Relaxed point defects in Ti4NiAl11 (P4mm)

Each is one defect in a periodic cell, named by the atoms that it adds and removes. Nearby atoms may have rearranged, and its site needn't be the most stable one. Unless it was free, the lattice is the bulk crystal's, which may come from another functional.

One Ti vacancy (Al110Ni10Ti39, net moment 2.1 μB), relaxed in r2SCAN:
159
Lattice="-3.8791 7.7582 0 7.7582 3.8791 0 0 0 -32.3621" pbc="T T T"
Ti 0.004 0.001 -32.32
Ti 0.001 3.875 -32.32
Ti 3.875 3.878 -32.32
Ti -0.001 7.762 -32.32
Ti 3.879 7.758 -32.323
Al -1.934 3.879 -30.356
Al 3.879 5.813 -30.356
Al 1.934 7.759 -30.356
Al 3.88 9.704 -30.356
Al 0 1.938 -30.341
Al 3.879 1.941 -30.341
Al 1.938 3.879 -30.341
Al 5.819 3.879 -30.349
Al 0 5.819 -30.349
Al -1.938 7.759 -30.341
Ti 0.009 0.012 -28.395
Ti 0.012 3.87 -28.395
Ti 3.87 3.868 -28.395
Ti -0.012 7.767 -28.395
Ti 3.879 7.758 -28.448
Al 1.94 1.94 -28.159
Al -1.934 5.822 -28.219
Al 1.934 5.815 -28.219
Al 5.822 5.814 -28.219
Al 1.936 9.703 -28.219
Al 5.819 3.879 -26.21
Al 0 5.819 -26.21
Al 3.86 5.835 -26.233
Al 5.802 7.739 -26.233
Al 1.956 7.777 -26.233
Al 3.898 9.681 -26.233
Al 0 1.94 -26.096
Al 3.879 1.94 -26.096
Al 1.94 3.879 -26.096
Al -1.94 7.758 -26.096
Ni -0.032 3.909 -24.415
Ni 3.909 3.911 -24.415
Ni 0.032 7.728 -24.415
Ni 3.849 11.606 -24.415
Ti -1.952 5.738 -24.299
Ti 5.738 5.831 -24.299
Ti 1.952 5.899 -24.299
Ni 3.879 7.758 -24.342
Ti 2.02 9.686 -24.299
Al 0.065 1.932 -22.703
Al 3.814 1.947 -22.703
Al 1.932 3.814 -22.703
Al -1.932 7.823 -22.703
Al 5.819 3.879 -22.536
Al 0 5.819 -22.536
Al 3.852 5.808 -22.497
Al 5.83 7.731 -22.497
Al 1.929 7.785 -22.497
Al 3.906 9.709 -22.497
Ti 1.94 1.94 -20.625
Ti -1.924 5.815 -20.575
Ti 1.924 5.822 -20.575
Ti 5.815 5.803 -20.575
Ti 1.943 9.714 -20.575
Al 0.02 0.014 -20.479
Al 0.014 3.859 -20.479
Al 3.859 3.865 -20.479
Al -0.014 7.779 -20.479
Al 3.879 7.758 -20.408
Al 0.002 1.935 -18.414
Al 3.877 1.944 -18.414
Al -1.933 3.875 -18.396
Al 1.935 3.877 -18.414
Al 5.819 3.879 -18.407
Al 0 5.819 -18.407
Al 3.875 5.812 -18.396
Al -1.935 7.76 -18.414
Al 1.933 7.762 -18.396
Al 3.883 9.704 -18.396
Al 1.94 1.94 -16.325
Al -1.938 5.819 -16.319
Al 1.938 5.818 -16.319
Al 5.819 5.817 -16.319
Al 1.939 9.7 -16.319
Ti 0.002 0.002 -16.225
Ti 0.002 3.878 -16.225
Ti 3.878 3.878 -16.225
Ti -0.002 7.76 -16.225
Ti 3.879 7.758 -16.218
Al 0 1.939 -14.251
Al 3.879 1.94 -14.251
Al -1.939 3.879 -14.25
Al 1.939 3.879 -14.251
Al 5.819 3.879 -14.25
Al 0 5.819 -14.25
Al 3.879 5.819 -14.25
Al -1.939 7.758 -14.251
Al 1.939 7.758 -14.25
Al 3.879 9.698 -14.25
Ti 0 0 -12.311
Ti 0 3.879 -12.311
Ti 3.879 3.879 -12.311
Ti 0 7.759 -12.311
Ti 3.879 7.758 -12.31
Al 1.94 1.94 -12.105
Al -1.939 5.819 -12.105
Al 1.939 5.819 -12.105
Al 5.819 5.819 -12.105
Al 1.94 9.698 -12.105
Al 0 1.94 -10.054
Al 3.879 1.939 -10.054
Al -1.939 3.879 -10.054
Al 1.94 3.879 -10.054
Al 5.819 3.879 -10.054
Al 0 5.819 -10.054
Al 3.879 5.818 -10.054
Al -1.94 7.759 -10.054
Al 1.939 7.758 -10.054
Al 3.879 9.698 -10.054
Ni 0 0 -8.163
Ni 0 3.879 -8.163
Ni 3.879 3.879 -8.163
Ni 0 7.758 -8.163
Ni 3.879 7.758 -8.165
Ti 1.94 1.94 -8.114
Ti -1.94 5.819 -8.115
Ti 1.94 5.818 -8.115
Ti 5.819 5.819 -8.115
Ti 1.939 9.698 -8.115
Al 0 1.94 -6.307
Al 3.879 1.94 -6.307
Al -1.939 3.879 -6.307
Al 1.94 3.879 -6.307
Al 5.819 3.879 -6.307
Al 0 5.819 -6.307
Al 3.879 5.819 -6.307
Al -1.94 7.758 -6.307
Al 1.939 7.758 -6.307
Al 3.879 9.698 -6.307
Ti 1.94 1.94 -4.321
Ti -1.939 5.819 -4.321
Ti 1.939 5.819 -4.321
Ti 5.819 5.818 -4.321
Ti 1.94 9.698 -4.321
Al 0.001 0 -4.193
Al 0 3.879 -4.193
Al 3.879 3.879 -4.193
Al 0 7.759 -4.193
Al 3.879 7.758 -4.195
Al 0 1.939 -2.137
Al 3.879 1.94 -2.137
Al -1.939 3.878 -2.137
Al 1.939 3.879 -2.137
Al 5.819 3.879 -2.137
Al 0 5.819 -2.137
Al 3.878 5.819 -2.137
Al -1.939 7.758 -2.137
Al 1.939 7.759 -2.137
Al 3.88 9.698 -2.137
Al 1.94 1.94 -0.055
Al -1.938 5.819 -0.056
Al 1.938 5.818 -0.056
Al 5.819 5.817 -0.056
Al 1.939 9.7 -0.056
